Relaxed surfaces of Zr2Tc2C3 (C2/m)

Miller indices refer to the conventional cell with roughly a = 10.9 Å, b = 3.2 Å, c = 5.4 Å, beta = 109.0°. A slab's termination, or an adsorbate's site, needn't be the most stable one. Unless it was free, the lattice is the bulk crystal's, which may come from another functional.

A (31-1) slab (12 C, 8 Tc and 8 Zr atoms), relaxed in RPBE:
28
Lattice="6.373 0 0 2.2991 6.0733 0 0 0 22.6791" pbc="T T F"
C 6.03 3.056 7.732
C 2.397 6.042 7.748
C 2.775 2.938 7.795
Zr 4.524 1.361 7.888
Tc 1.114 1.683 7.851
Zr 4.292 4.602 7.865
Tc 7.666 4.39 8.17
Tc 5.876 3.14 9.904
C 4.796 1.426 10.141
C 4.349 4.517 10.108
Zr 0.404 0.072 10.172
Zr 2.828 2.762 10.199
C 7.55 4.397 10.189
Tc 5.998 5.818 10.482
Tc 4.289 4.553 12.197
Zr 5.16 1.535 12.48
C 3.192 2.872 12.538
Zr 7.584 4.225 12.507
C 2.737 5.974 12.49
C 5.938 5.854 12.571
Tc 2.112 1.157 12.775
Tc 2.621 5.981 14.509
Tc 6.875 2.615 14.828
Zr 3.464 2.937 14.792
Zr 5.995 5.769 14.814
C 1.959 1.242 14.947
C 5.213 1.36 14.884
C 7.89 4.329 14.931

A (31-1) slab with CO added as an adsorbate (13 C, 1 O, 8 Tc and 8 Zr atoms), relaxed in RPBE with the first 14 atoms held:
30
Lattice="6.373 0 0 2.2991 6.0733 0 0 0 22.6791" pbc="T T F"
C 2.775 2.938 6.545
C 6.03 3.056 6.482
C 2.397 6.042 6.498
Zr 4.524 1.361 6.638
Tc 1.114 1.683 6.601
Zr 4.292 4.602 6.615
Tc 7.666 4.39 6.92
Tc 5.876 3.14 8.654
Zr 0.404 0.072 8.922
C 4.796 1.426 8.891
Zr 2.828 2.762 8.949
C 7.55 4.397 8.939
C 4.349 4.517 8.858
Tc 5.998 5.818 9.232
Tc 4.29 4.549 10.95
Zr 5.158 1.523 11.227
Zr 7.588 4.215 11.249
C 2.735 5.964 11.236
C 3.195 2.872 11.289
C 5.944 5.84 11.317
Tc 2.106 1.161 11.508
Tc 2.628 5.988 13.251
Zr 3.467 2.894 13.534
Zr 5.991 5.732 13.549
C 5.203 1.302 13.576
C 7.961 4.347 13.648
C 1.973 1.197 13.725
Tc 6.862 2.63 13.775
C 6.428 3.068 15.604
O 6.228 3.317 16.733
